Relaxed structures: amorphous SiO2/HfO2 with an oxide layer of 75% Cs and 25% Al

Each slab has the added oxide between SiO2 below and HfO2 above. Learned potentials melted, quenched and relaxed it. DFT then relaxed only its middle, for up to 12 steps.

A slab (Al2Cs6Hf24O102Si24), relaxed in r2SCAN:
158
Lattice="10.5 0 0 0 10.5 0 0 0 30" pbc="T T F"
O 3.771 7.743 5.26
O 9.585 5.311 5.363
O 9.933 0.17 5.538
O 9.465 2.635 5.486
O 1.26 6.575 5.537
O 5.697 9.625 5.54
O 1.648 9.165 5.638
O 7.476 1.032 5.901
O 9.752 8.157 5.916
O 6.062 6.858 6.031
Si 2.315 7.725 5.956
Si 5.131 8.196 6.047
Si 10.224 6.617 6.101
O 4.958 1.707 6.237
Si 9.016 1.282 6.254
Si 9.757 3.975 6.291
Si 0.182 9.459 6.254
Si 6.038 0.501 6.363
O 5.662 4.224 6.605
O 0.708 3.971 7.008
Si 4.71 3.021 7.175
O 3.136 3.356 7.203
Si 5.891 5.716 7.205
O 8.655 4.036 7.48
O 2.402 7.455 7.566
O 4.741 8.423 7.618
O 9.818 6.382 7.673
O 0.458 9.829 7.83
O 6.136 0.165 7.923
O 9.345 1.273 7.875
Si 1.774 3.389 8.074
O 4.539 5.926 8.097
O 7.151 5.95 8.194
Si 8.667 5.42 8.314
Si 3.788 7.325 8.373
O 1.317 1.88 8.505
Si 0.189 0.711 8.663
O 5.104 2.772 8.719
Si 6.927 10.378 9.288
O 1.92 4.372 9.425
O 7.702 9.137 9.66
O 9.067 5.404 9.86
O 3.798 7.729 9.874
O 4.178 0.347 10.048
Si 5.06 1.756 10.008
O 10.249 0.213 10.14
O 6.591 1.17 10.212
O 10.263 7.884 10.46
O 1.904 9.528 10.456
Si 0.336 9.351 10.875
Si 1.925 4.882 11.027
Si 9.672 6.439 10.968
Si 3.207 10.126 11.193
O 4.603 2.642 11.265
Si 4.102 7.304 11.383
O 0.502 5.573 11.462
O 3.075 6 11.534
O 5.616 6.878 11.704
O 2.196 3.527 11.887
O 8.43 6.655 11.987
O 3.794 8.814 12.055
O 2.868 0.881 12.179
Si 3.368 2.466 12.371
O 0.263 9.448 12.475
Si 6.963 7.005 12.711
O 6.981 8.629 13.035
O 8.723 0.316 13.444
Cs 7.046 2.986 13.436
O 3.897 2.719 13.82
Si 10.127 9.977 13.877
O 6.711 6.066 13.95
Si 7.774 9.586 14.064
O 9.145 8.762 14.552
O 0.668 0.021 14.904
Cs 4.023 5.246 14.969
Cs 3.615 0.146 15.181
O 6.797 10.15 15.184
O 6.99 2.129 16.603
Cs 10.211 2.268 16.562
Cs 6.944 7.247 16.634
Cs 0.359 7.867 16.717
Al 6.909 0.389 16.82
Al 6.883 3.622 17.467
O 5.412 4.615 17.481
O 8.376 4.592 17.511
O 5.452 10.198 17.557
O 8.362 10.184 17.563
O 6.865 3.463 19.247
O 0.008 3.729 19.304
O 3.239 3.728 19.311
O 3.328 6.216 19.338
O 10.408 6.233 19.33
O 0.024 8.999 19.313
O 3.208 8.995 19.283
O 3.244 1.011 19.358
O 10.483 1.018 19.353
O 6.877 6.104 19.409
Hf 4.918 10.296 19.432
Hf 5.034 4.846 19.46
Hf 8.696 4.855 19.482
Hf 8.803 10.296 19.473
O 6.875 0.676 19.572
Hf 1.629 4.894 19.827
Hf 1.63 10.164 19.868
O 5.339 8.628 20.547
O 8.401 8.623 20.567
Hf 3.414 7.577 20.81
Hf 10.335 7.571 20.838
Hf 6.863 2.215 20.882
Hf 3.379 2.364 20.893
Hf 10.366 2.367 20.904
O 8.613 3.448 21.002
O 5.128 3.454 21.001
Hf 6.864 7.341 20.95
O 1.629 8.7 21.244
O 5.028 0.939 21.315
O 8.717 0.939 21.327
O 1.62 3.498 21.268
O 1.613 6.222 21.345
O 5.061 6.199 21.338
O 8.684 6.198 21.345
O 1.615 0.969 21.399
O 3.371 2.104 23.006
O 6.869 2.105 23.009
O 10.365 2.105 23.012
O 3.372 7.356 23.023
O 6.873 7.359 23.024
O 10.37 7.356 23.023
O 3.371 4.83 23.206
O 6.87 4.832 23.211
O 10.371 4.83 23.21
O 3.37 10.077 23.209
O 6.87 10.078 23.217
O 10.369 10.078 23.21
Hf 1.62 0.694 23.493
Hf 5.119 0.693 23.494
Hf 8.619 0.696 23.498
Hf 1.621 5.947 23.503
Hf 5.12 5.948 23.503
Hf 8.621 5.948 23.505
Hf 3.37 3.357 24.591
Hf 6.868 3.357 24.595
Hf 10.369 3.358 24.597
Hf 3.369 8.611 24.606
Hf 6.87 8.61 24.609
Hf 10.37 8.612 24.605
O 1.621 2.065 24.962
O 5.118 2.063 24.963
O 8.616 2.065 24.97
O 1.621 4.506 25.024
O 5.117 4.504 25.024
O 8.619 4.505 25.024
O 1.62 7.318 24.977
O 5.121 7.315 24.979
O 8.623 7.317 24.98
O 1.619 9.761 25.027
O 5.116 9.758 25.03
O 8.621 9.76 25.031

A slab (Al2Cs6Hf24O102Si24), relaxed in r2SCAN:
158
Lattice="10.5 0 0 0 10.5 0 0 0 30" pbc="T T F"
O 0.125 0.099 5.263
O 0.422 7.996 5.321
O 2.744 9.601 5.47
O 8.546 9.056 5.567
O 8.246 1.367 5.688
Si 1.164 9.407 5.729
O 8.871 6.288 5.83
O 7.656 3.997 5.872
Si 9.131 0.048 5.97
Si 9.46 7.758 6.051
O 4.395 0.877 6.42
O 6.388 6.367 6.407
O 4.925 8.612 6.485
Si 7.702 5.45 6.606
Si 7.792 2.586 6.677
Si 3.871 9.848 6.655
O 3.899 6.18 7.128
O 3.931 3.467 7.231
Si 5.206 7.167 7.168
O 6.352 2.299 7.331
O 1.158 9.436 7.341
Si 4.771 2.083 7.463
O 9.299 10.493 7.599
O 9.624 7.905 7.686
O 8.867 2.793 7.888
Si 3.706 4.853 8.063
Si 10.282 9.322 8.147
O 7.91 5.144 8.212
O 3.472 9.816 8.243
O 5.641 7.363 8.733
O 2.251 5.004 8.762
O 4.45 1.598 8.976
Si 8.786 3.986 8.999
Si 3.334 0.459 9.342
O 10.281 4.498 9.256
O 4.82 4.967 9.279
O 1.792 0.984 9.372
O 10.415 9.385 9.75
Si 1.222 4.581 9.929
Si 5.372 6.363 9.994
O 8.117 3.527 10.382
O 1.613 3.154 10.636
Si 1.025 1.633 10.662
O 9.92 1.648 10.65
O 9.262 7.196 10.797
O 3.716 10.487 10.825
O 4.147 6.946 10.896
Si 9.43 8.822 10.916
O 6.581 6.048 10.999
O 8.027 9.606 10.984
O 1.293 5.667 11.11
Si 8.633 2.362 11.414
O 7.318 1.441 11.549
Cs 4.743 3.074 11.701
O 1.524 0.754 11.969
O 2.397 8.586 12.025
Si 2.748 10.176 12.089
Si 3.509 7.406 12.295
Si 7.445 10.449 12.278
O 9.983 8.711 12.449
O 8.792 5.334 12.472
Si 7.173 5.857 12.543
Si 9.374 7.082 12.468
O 5.894 10.036 12.54
Si 1.331 5.567 12.738
O 9.086 2.804 12.872
O 2.808 6.159 13.09
O 7.8 7.319 13.081
O 0.928 4.142 13.306
O 6.229 4.981 13.425
O 0.193 6.567 13.359
O 4.555 7.979 13.377
O 3.538 10.416 13.48
O 8.253 0.069 13.62
Al 9.666 4.252 13.658
Si 4.968 9.541 13.779
Cs 0.027 1.223 14.88
Cs 6.449 2.135 14.879
O 5.47 9.671 15.24
O 9.418 4.325 15.339
Cs 1.649 8.308 15.355
Cs 8.062 8.579 15.655
Cs 4.717 5.921 15.841
O 1.952 6.053 16.69
Al 9.263 3.951 17.008
O 8.001 2.738 17.08
O 0.189 3.626 18.079
O 8.621 4.989 18.309
O 0.612 8.017 18.45
O 5.843 0.711 18.481
O 0.581 0.759 18.509
O 5.982 4.366 18.541
Hf 1.924 6.265 18.537
O 5.871 7.768 18.516
O 3.131 7.982 18.53
O 3.044 0.841 18.577
O 2.936 4.245 18.644
O 8.334 7.864 18.636
O 8.316 0.598 18.662
Hf 7.026 2.364 18.753
Hf 1.768 2.513 18.938
Hf 7.045 6.12 19.029
Hf 1.789 9.614 19.021
Hf 7.022 9.517 19.056
O 0.362 5.957 19.945
Hf 9.721 4.315 19.998
Hf 9.769 7.787 20.039
Hf 4.449 0.83 20.064
Hf 9.719 0.801 20.076
Hf 4.445 4.315 20.051
Hf 4.443 7.782 20.09
O 5.535 2.548 20.249
O 8.322 2.65 20.338
O 0.383 2.589 20.398
O 5.608 6.058 20.427
O 0.351 9.571 20.428
O 5.579 9.551 20.412
O 3.121 6.125 20.454
O 3.062 2.529 20.555
O 8.363 6.04 20.583
O 8.338 9.518 20.601
O 3.074 9.578 20.563
O 4.234 0.814 22.197
O 9.487 0.815 22.208
O 4.235 4.321 22.201
O 9.486 4.317 22.209
O 4.234 7.813 22.198
O 9.487 7.812 22.208
O 1.708 0.814 22.394
O 6.959 0.815 22.398
O 1.705 4.317 22.389
O 6.96 4.316 22.399
O 1.704 7.811 22.395
O 6.958 7.815 22.401
Hf 2.824 2.567 22.676
Hf 8.077 2.565 22.689
Hf 2.825 6.065 22.681
Hf 8.077 6.067 22.692
Hf 2.822 9.563 22.678
Hf 8.075 9.565 22.691
Hf 0.242 0.813 23.789
Hf 5.485 0.814 23.783
Hf 0.243 4.314 23.79
Hf 5.489 4.315 23.786
Hf 0.24 7.812 23.793
Hf 5.484 7.814 23.787
O 1.389 2.567 24.206
O 4.192 2.566 24.151
O 6.633 2.565 24.21
O 9.446 2.565 24.163
O 1.389 6.06 24.213
O 4.19 6.074 24.16
O 6.632 6.063 24.214
O 9.444 6.071 24.169
O 1.39 9.562 24.212
O 4.191 9.566 24.151
O 6.633 9.565 24.214
O 9.447 9.566 24.162

A slab (Al2Cs6Hf24O102Si24), relaxed in r2SCAN:
158
Lattice="10.5 0 0 0 10.5 0 0 0 30" pbc="T T F"
O 7.008 1.477 5.344
O 7.602 4.289 5.377
O 7.91 9.407 5.429
O 3.692 1.853 5.544
O 3.615 4.779 5.644
O 8.846 6.849 5.602
O 2.352 7.379 5.72
O 5.194 10.15 5.748
O 0.074 8.82 5.952
O 2.514 9.981 6.046
Si 6.789 10.482 5.988
Si 7.038 2.917 6.114
Si 7.943 5.652 6.249
Si 9.007 8.393 6.155
Si 3.836 0.393 6.298
Si 3.943 3.288 6.299
Si 1.629 8.667 6.44
Si 2.973 6.073 6.467
O 6.534 6.389 6.561
O 5.534 3.272 6.654
O 1.665 5.462 7.218
O 8.116 2.613 7.28
O 2.869 3.189 7.528
O 4.109 6.675 7.473
O 8.678 5.124 7.613
O 6.96 10.434 7.609
O 0.127 3.354 7.832
O 8.649 8.45 7.753
O 3.984 0.674 7.903
Si 5.672 6.67 7.893
Si 1.584 4.051 7.996
Si 9.042 3.619 8.128
O 1.655 8.47 8.066
Si 7.398 9.168 8.529
O 6.181 8.06 8.588
O 5.913 5.393 8.861
Si 3.859 0.403 9.489
O 1.687 4.258 9.61
Si 1.535 8.921 9.591
O 8.725 3.652 9.689
O 0.152 9.702 9.862
O 2.892 9.691 9.881
O 8.047 9.527 9.98
O 3.139 1.701 10.11
O 5.241 0.135 10.284
O 4.809 3.597 10.411
Si 5.293 5.12 10.367
O 1.635 7.534 10.402
O 3.948 6.054 10.528
Cs 9.218 6.61 10.54
O 9.236 1.32 10.612
Si 9.35 10.225 10.731
Si 9.058 2.849 11.068
Si 3.873 2.586 11.245
Si 1.446 4.061 11.197
Si 2.649 6.657 11.299
O 6.416 5.354 11.489
O 0.017 3.421 11.555
O 1.576 5.544 11.842
Si 5.411 0.278 11.959
O 2.634 3.307 11.989
O 7.909 3.166 12.122
O 4.732 1.744 12.287
O 9.639 9.794 12.251
O 6.869 0.11 12.45
O 3.22 7.438 12.559
O 1.716 9.624 12.672
O 4.372 9.725 12.681
Si 7.26 4.595 12.79
O 8.492 5.554 13.074
Si 3.077 8.934 13.236
Cs 6.844 7.939 13.328
Si 0.288 9.848 13.459
O 6.288 4.273 13.992
O 0.329 0.715 14.312
O 10.462 8.573 14.385
Cs 0.214 4.715 14.559
O 3.04 8.615 14.786
Cs 7.487 1.506 14.879
Cs 3.832 5.533 15.063
Al 1.1 0.991 15.941
O 8.027 8.593 15.926
O 2.781 0.537 16.037
O 5.243 7.857 16.11
Hf 9.932 8.459 16.308
O 0.641 2.603 16.539
Hf 3.841 9.456 16.487
Cs 7.334 5.433 16.557
O 0.096 6.668 16.726
Al 6.538 8.784 16.757
O 5.638 10.356 16.841
O 0.239 10.201 16.874
O 1.815 4.894 18.43
Hf 0.524 3.041 18.468
O 9.503 8.359 18.542
O 6.818 8.713 18.473
O 3.951 9.104 18.485
O 1.765 1.294 18.597
O 9.646 4.738 18.636
O 1.511 8.328 18.556
Hf 0.424 6.533 18.744
O 9.696 1.435 18.793
O 6.661 1.562 19.043
Hf 0.394 10.137 18.994
Hf 5.681 10.319 19.103
O 7.161 6.404 19.744
Hf 8.068 8.266 20.034
Hf 2.889 8.335 20.108
Hf 8.243 1.259 20.192
Hf 2.87 4.915 20.23
Hf 8.435 5.041 20.232
Hf 2.775 1.518 20.307
O 1.512 3.177 20.345
O 1.665 6.601 20.37
O 1.76 10.085 20.482
O 4.076 3.156 20.562
O 4.121 6.599 20.585
O 9.573 6.64 20.601
O 7.022 9.983 20.551
O 9.511 10.054 20.579
O 4.29 10.427 20.61
O 8.969 3.104 20.704
O 3.003 1.395 22.312
O 8.252 1.377 22.311
O 3.003 4.888 22.305
O 8.252 4.878 22.306
O 3.002 8.397 22.309
O 8.252 8.381 22.31
O 0.282 1.388 22.508
O 5.532 1.386 22.505
O 0.282 4.885 22.507
O 5.532 4.886 22.501
O 0.28 8.39 22.509
O 5.532 8.389 22.503
Hf 4.416 3.136 22.791
Hf 9.668 3.135 22.793
Hf 4.42 6.637 22.787
Hf 9.67 6.634 22.792
Hf 4.415 10.138 22.794
Hf 9.666 10.137 22.796
Hf 1.752 1.39 23.899
Hf 7.001 1.381 23.896
Hf 1.757 4.888 23.894
Hf 7.005 4.88 23.891
Hf 1.754 8.391 23.896
Hf 7.003 8.381 23.894
O 0.607 3.14 24.323
O 3.05 3.144 24.267
O 5.856 3.134 24.318
O 8.297 3.129 24.264
O 0.612 6.64 24.318
O 3.053 6.641 24.26
O 5.859 6.634 24.315
O 8.302 6.625 24.265
O 0.605 10.143 24.325
O 3.048 10.142 24.269
O 5.854 10.134 24.322
O 8.297 10.126 24.27

A slab (Al2Cs6Hf24O102Si24), relaxed in r2SCAN:
158
Lattice="10.5 0 0 0 10.5 0 0 0 30" pbc="T T F"
O 0.666 5.363 5.184
O 9.705 2.914 5.265
O 4.953 0.424 5.624
O 2.442 7.147 5.553
O 10.183 0.298 5.692
O 7.594 1.298 5.704
O 0.193 8.203 5.79
O 2.316 9.972 5.79
Si 9.18 1.547 6.042
Si 10.303 4.247 5.999
O 4.221 5.457 6.032
Si 0.956 6.766 6.007
O 5.508 2.968 6.159
Si 6.073 1.426 6.306
O 6.653 5.391 6.297
O 4.506 8.368 6.252
Si 0.749 9.684 6.255
Si 3.874 9.891 6.327
O 9.153 5.271 6.458
Si 3.725 6.947 6.489
Si 5.353 4.503 6.676
O 0.578 3.699 7.32
Si 7.882 5.614 7.302
O 9.308 1.839 7.64
O 0.909 6.389 7.606
O 6.154 0.969 7.872
O 0.769 9.697 7.889
O 3.804 10.355 7.891
O 7.91 7.113 7.953
O 3.369 6.848 8.085
O 5.13 4.514 8.297
Si 10.492 2.656 8.416
O 7.689 4.542 8.524
Si 4.909 0.551 8.841
O 1.204 1.643 8.794
Si 2.011 6.292 8.792
Si 1.603 0.116 8.92
O 4.085 2.054 8.892
O 2.68 4.742 9.167
Si 6.301 4.678 9.478
Si 7.665 7.273 9.641
Si 3.774 3.512 9.677
O 9.896 3.189 9.751
O 6.614 6.106 10.132
O 1.287 6.922 10.085
O 6.834 8.585 10.08
O 5.509 0.245 10.234
O 2.167 9.932 10.194
O 9.124 7.091 10.345
O 5.291 3.853 10.462
O 2.886 2.922 10.859
Si 0.002 6.548 11.085
Si 5.935 9.469 11.201
Si 9.921 3.46 11.385
O 0.037 4.983 11.362
O 4.342 9.034 11.444
Si 2.914 9.733 11.747
O 0.58 2.41 11.955
O 8.532 3.363 12.067
Si 2.188 2.326 12.158
O 2.742 0.752 12.311
O 0.123 7.286 12.519
O 6.706 9.866 12.469
O 2.152 8.713 12.685
Cs 5.927 2.672 13.139
O 2.329 6.052 13.317
O 2.707 3.195 13.365
Si 1.496 7.43 13.498
Si 2.827 4.665 14.193
Cs 8.726 9.074 14.214
O 4.336 4.768 14.6
Cs 9.247 4.891 14.876
O 1.127 7.912 14.973
O 1.593 4.444 15.214
O 8.597 7.029 16.416
Cs 4.168 1.349 16.648
Cs 5.115 6.76 16.596
Cs 9.642 1.401 16.932
Al 1.64 4.582 16.95
Hf 1.414 8.038 17.122
O 1.97 6.252 17.284
O 2.976 9.088 17.413
Si 8.548 8.169 17.514
O 10.047 8.994 17.481
O 7.215 9.127 17.462
O 3.039 3.773 17.584
O 0.062 4.117 17.554
O 4.965 0.03 19.168
O 1.411 0.114 19.227
O 8.582 7.894 19.163
O 5.122 2.759 19.293
O 8.423 2.751 19.258
O 5.129 5.274 19.264
O 8.384 5.253 19.349
O 4.96 8.051 19.334
O 1.416 7.995 19.35
O 8.553 10.466 19.363
Hf 3.427 4.001 19.488
Hf 10.12 4.079 19.514
Hf 3.217 9.332 19.526
Hf 6.663 9.39 19.513
O 1.489 3.089 19.571
Hf 10.29 9.41 19.738
Hf 6.754 4.119 19.808
O 2.968 5.706 20.553
O 0.078 5.756 20.582
Hf 4.975 1.397 20.807
Hf 8.491 1.42 20.835
Hf 1.499 1.516 20.824
Hf 4.908 6.686 20.776
Hf 8.537 6.677 20.821
Al 1.559 6.845 20.913
O 3.215 0.319 20.971
O 6.707 0.313 21.008
O 6.837 8.092 21.145
O 10.283 0.367 21.152
O 6.717 5.573 21.197
O 3.166 8.081 21.241
O 3.354 2.832 21.253
O 6.761 2.813 21.316
O 10.119 2.874 21.258
O 10.143 8.125 21.291
O 1.483 1.69 22.926
O 4.986 1.687 22.921
O 8.484 1.691 22.921
O 1.491 6.94 22.908
O 4.986 6.939 22.919
O 8.485 6.941 22.912
O 1.491 4.215 23.11
O 4.988 4.215 23.111
O 8.489 4.218 23.109
O 1.489 9.47 23.105
O 4.99 9.466 23.117
O 8.487 9.468 23.112
Hf 3.239 3.099 23.404
Hf 6.739 3.101 23.4
Hf 10.237 3.103 23.405
Hf 3.238 8.352 23.396
Hf 6.739 8.353 23.402
Hf 10.238 8.356 23.39
Hf 1.487 0.435 24.506
Hf 4.989 0.438 24.506
Hf 8.488 0.44 24.505
Hf 1.491 5.692 24.494
Hf 4.99 5.686 24.501
Hf 8.489 5.691 24.497
O 3.238 1.732 24.881
O 6.736 1.732 24.875
O 10.232 1.735 24.882
O 3.241 4.541 24.926
O 6.739 4.54 24.925
O 10.24 4.546 24.924
O 3.233 6.984 24.871
O 6.742 6.981 24.874
O 10.239 6.986 24.861
O 3.235 9.789 24.925
O 6.741 9.79 24.933
O 10.24 9.791 24.922

A slab (Al2Cs6Hf24O102Si24), relaxed in r2SCAN:
158
Lattice="10.5 0 0 0 10.5 0 0 0 30" pbc="T T F"
O 9.567 7.525 5.141
O 6.724 8.22 5.119
O 1.742 6.793 5.597
O 4.538 7.1 5.64
Si 8.147 7.855 5.909
Si 0.199 6.823 6.119
Si 5.357 8.448 6.058
O 7.968 3.675 6.289
O 10.166 5.298 6.369
Si 3.17 6.574 6.369
O 4.016 9.436 6.4
O 6.979 1.038 6.582
O 5.403 3.307 6.569
O 3.407 5.007 6.62
O 8.493 9.266 6.691
O 7.877 6.436 6.753
Si 6.842 2.643 6.917
Si 8.683 5.002 6.975
O 6.141 8.973 7.415
Si 7.304 10.127 7.402
Si 4.506 4.257 7.536
O 0.11 7.643 7.521
O 3.148 7.397 7.773
Si 3.329 9.028 7.848
O 1.824 9.548 8.098
O 5.345 5.358 8.449
O 6.963 2.756 8.527
O 3.683 3.305 8.547
O 8.854 4.557 8.548
Si 0.592 8.653 8.685
O 7.638 0.006 8.929
O 9.391 1.949 9.175
O 4.172 9.455 9.164
O 10.077 9.801 9.168
Si 8.345 3.212 9.304
Si 9.039 0.421 9.598
O 1.045 7.704 9.914
Si 5.206 5.804 10.048
Si 3.321 3.412 10.148
O 4.412 7.202 10.475
O 1.932 4.09 10.625
O 6.702 6.008 10.615
O 3.307 1.869 10.718
O 4.485 4.472 10.734
Si 4.452 8.869 10.655
O 9.265 6.732 10.786
O 8.042 3.442 10.851
O 8.952 0.212 11.19
Si 0.236 7.25 11.239
O 1.05 0.46 11.271
O 5.872 9.281 11.341
O 3.337 9.727 11.521
Si 7.907 6.424 11.624
Si 2.607 0.702 11.682
Si 10.292 10.232 11.984
Cs 5.932 1.746 12.124
O 10.296 3.769 12.095
Si 1.249 4.455 12.089
O 1.042 6.113 12.081
O 0.055 8.62 12.101
Si 8.691 3.702 12.383
O 7.536 7.691 12.522
O 8.194 5.252 12.689
Si 6.436 8.834 12.865
O 2.639 1.182 13.201
O 2.15 3.937 13.328
O 8.082 2.739 13.43
O 10.027 0.204 13.483
O 7.355 10.073 13.517
O 5.24 8.386 13.773
Cs 4.919 5.621 14.248
Al 1.96 2.402 14.339
Si 8.733 10.307 14.387
O 0.293 2.513 14.84
Cs 1.926 8.793 14.784
O 9.124 9.002 15.225
O 8.612 0.988 15.566
O 2.771 1.924 15.813
Cs 5.371 0.057 15.893
Si 10.021 1.864 16.078
Cs 9.266 6.051 16.219
O 0.299 0.574 16.747
O 9.642 2.925 17.224
Hf 8.933 9.702 17.202
O 7.218 8.698 17.252
O 3.092 9.593 17.294
Hf 2.353 0.9 17.51
Cs 6.654 3.149 17.734
O 9.835 8.416 18.208
O 3.974 1.844 18.495
O 8.083 0.141 18.768
O 1.442 2.27 18.874
O 4.65 4.737 18.936
O 8.799 4.911 18.86
O 4.956 7.558 18.895
O 1.493 4.797 18.987
Hf 10.3 3.613 19.144
Hf 6.567 8.817 19.136
O 5.029 10.086 19.093
O 1.61 7.646 19.181
O 1.484 10.175 19.158
Hf 3.315 8.726 19.31
Hf 3.132 3.519 19.404
Al 0.204 8.642 19.706
O 7.045 7.182 20.189
O 6.549 1.942 20.442
O 9.912 1.992 20.364
Hf 5.088 6.012 20.412
Hf 4.797 0.926 20.564
Hf 8.174 0.874 20.63
Hf 1.267 0.958 20.625
Hf 8.505 5.885 20.593
Hf 1.559 6.147 20.583
O 10.169 7.178 20.656
O 3.375 7.161 20.79
O 3.103 2.048 20.891
O 10.292 4.601 21.009
O 6.805 9.85 21.02
O 3.255 9.937 21.012
O 10.237 9.913 20.965
O 3.177 4.682 21.059
O 6.739 4.816 21.053
O 1.467 0.572 22.681
O 4.979 0.574 22.678
O 8.473 0.579 22.678
O 1.476 5.822 22.673
O 4.971 5.824 22.676
O 8.471 5.827 22.673
O 1.473 3.292 22.869
O 4.972 3.295 22.866
O 8.472 3.3 22.873
O 1.47 8.545 22.87
O 4.972 8.546 22.875
O 8.471 8.55 22.869
Hf 3.222 4.411 23.156
Hf 6.721 4.413 23.156
Hf 10.224 4.411 23.156
Hf 3.221 9.659 23.161
Hf 6.722 9.665 23.163
Hf 10.221 9.665 23.162
Hf 1.471 1.826 24.264
Hf 4.973 1.827 24.26
Hf 8.472 1.827 24.265
Hf 1.471 7.072 24.259
Hf 4.971 7.074 24.262
Hf 8.471 7.077 24.258
O 3.224 0.53 24.631
O 6.726 0.532 24.638
O 10.219 0.531 24.639
O 3.222 5.778 24.631
O 6.721 5.781 24.63
O 10.224 5.781 24.627
O 3.223 2.972 24.686
O 6.72 2.975 24.685
O 10.223 2.974 24.688
O 3.218 8.221 24.689
O 6.722 8.223 24.688
O 10.22 8.222 24.686

A slab (Al2Cs6Hf24O102Si24), relaxed in r2SCAN:
158
Lattice="10.5 0 0 0 10.5 0 0 0 30" pbc="T T F"
O 8.241 4.316 5.165
O 5.349 4.508 5.298
O 0.232 5.026 5.285
O 10.277 2.437 5.687
O 2.716 5.594 5.699
O 0.695 7.567 5.755
Si 9.689 3.949 5.871
O 0.072 10.287 5.933
Si 6.854 4.629 5.98
O 8.18 1.117 6.127
Si 1.188 6.043 6.102
O 2.595 9.152 6.114
Si 3.985 4.705 6.224
O 5.634 1.477 6.347
Si 0.996 9.025 6.422
Si 9.772 1.103 6.485
O 3.477 3.138 6.462
O 6.851 6.189 6.49
O 5.046 8.304 6.926
Si 7.044 1.832 7.042
O 6.988 3.467 7.131
Si 4.295 1.884 7.159
Si 3.743 9.258 7.263
Si 5.669 6.847 7.429
O 3.729 0.395 7.477
O 9.613 4.097 7.498
O 4.532 5.652 7.474
O 0.929 5.877 7.713
O 0.747 9.041 8.032
O 9.845 1.242 8.137
O 7.288 1.22 8.538
O 4.702 2.615 8.544
Si 10.188 5.199 8.537
O 3.22 8.6 8.656
O 8.946 6.193 8.821
O 6.398 7.083 8.854
Si 8.712 1.278 9.335
Si 1.717 8.728 9.28
Si 7.631 6.475 9.781
O 0.311 4.546 9.926
Si 4.477 3.177 10.004
O 1.479 7.377 10.117
O 4.38 4.75 10.21
O 8.618 2.558 10.346
O 1.664 9.962 10.329
O 8.868 10.481 10.288
O 3.221 2.248 10.531
O 6.771 5.366 10.59
Cs 5.277 9.968 10.617
O 5.706 2.644 10.928
O 8.261 7.504 10.854
Si 5.228 5.833 11.35
Si 0.565 4.399 11.544
O 3.697 6.613 11.513
Si 2.165 7 11.562
O 5.939 7.314 11.932
Si 1.47 9.847 11.947
Si 8.96 10.306 11.92
Si 8.554 2.755 11.99
Si 2.803 2.176 12.096
O 1.159 5.819 12.117
O 1.607 3.281 12.156
O 9.642 3.954 12.24
Si 7.513 7.711 12.329
O 10.413 9.721 12.329
Si 5.609 3.232 12.449
O 2.114 8.422 12.428
O 7.707 9.412 12.412
O 2.235 0.685 12.517
O 8.979 1.297 12.569
O 5.27 4.793 12.654
O 7.177 3.017 12.854
O 4.193 2.457 12.974
O 8.047 7.04 13.617
Cs 10.052 5.657 14.932
Cs 5.328 6.723 15.234
Cs 2.963 0.091 16.372
Cs 8.467 0.253 16.435
O 7.842 5.089 16.707
Cs 2.556 4.129 16.86
O 0.865 1.698 17.18
O 6.051 2.121 17.179
Al 6.651 3.817 17.316
O 5.287 4.917 17.413
O 9.723 8.04 17.42
O 6.62 8.331 17.381
Hf 8.104 6.894 17.62
O 1.893 9.774 18.783
O 9.191 2.95 18.925
O 4.667 10.321 18.937
Hf 0.304 1.77 18.99
O 6.695 3.536 19.117
O 4.198 6.871 19.126
O 9.699 10.374 19.124
Hf 5.442 1.741 19.185
O 4.064 3.307 19.202
O 9.278 6.192 19.151
O 6.769 6.636 19.189
O 1.294 6.69 19.214
Hf 5.56 8.439 19.194
Hf 0.381 8.564 19.233
O 1.162 3.708 19.292
Hf 5.381 5.101 19.493
Al 0.393 5.239 19.896
O 7.085 1.289 20.261
O 1.829 1.468 20.433
O 7.116 8.762 20.402
Hf 3.012 10.239 20.524
Hf 8.199 3.226 20.586
Hf 2.712 3.341 20.716
Hf 2.816 6.869 20.701
Hf 8.45 10.314 20.693
Hf 8.133 6.625 20.752
O 1.766 8.602 20.942
O 4.328 1.49 21.048
O 6.982 4.997 21.025
O 9.589 8.439 20.99
O 4.355 8.579 21.034
O 9.576 4.923 21.133
O 4.211 5.06 21.126
O 1.735 5.16 21.146
O 9.514 1.58 21.17
O 3.172 3.278 22.771
O 8.421 3.271 22.772
O 3.171 6.773 22.771
O 8.42 6.775 22.771
O 3.17 10.271 22.77
O 8.42 10.274 22.773
O 0.451 3.272 22.968
O 5.7 3.273 22.969
O 0.449 6.769 22.968
O 5.699 6.774 22.967
O 0.447 10.271 22.968
O 5.7 10.274 22.968
Hf 4.588 1.522 23.252
Hf 9.836 1.523 23.254
Hf 4.586 5.024 23.255
Hf 9.836 5.02 23.255
Hf 4.586 8.524 23.253
Hf 9.835 8.52 23.254
Hf 1.924 3.272 24.358
Hf 7.173 3.272 24.358
Hf 1.923 6.77 24.358
Hf 7.172 6.773 24.357
Hf 1.922 10.271 24.355
Hf 7.174 10.273 24.359
O 3.22 1.524 24.723
O 8.47 1.526 24.73
O 3.22 5.026 24.73
O 8.467 5.023 24.726
O 3.221 8.522 24.728
O 8.471 8.523 24.73
O 0.779 1.522 24.781
O 6.028 1.522 24.783
O 0.777 5.021 24.784
O 6.026 5.024 24.782
O 0.779 8.521 24.778
O 6.029 8.525 24.781
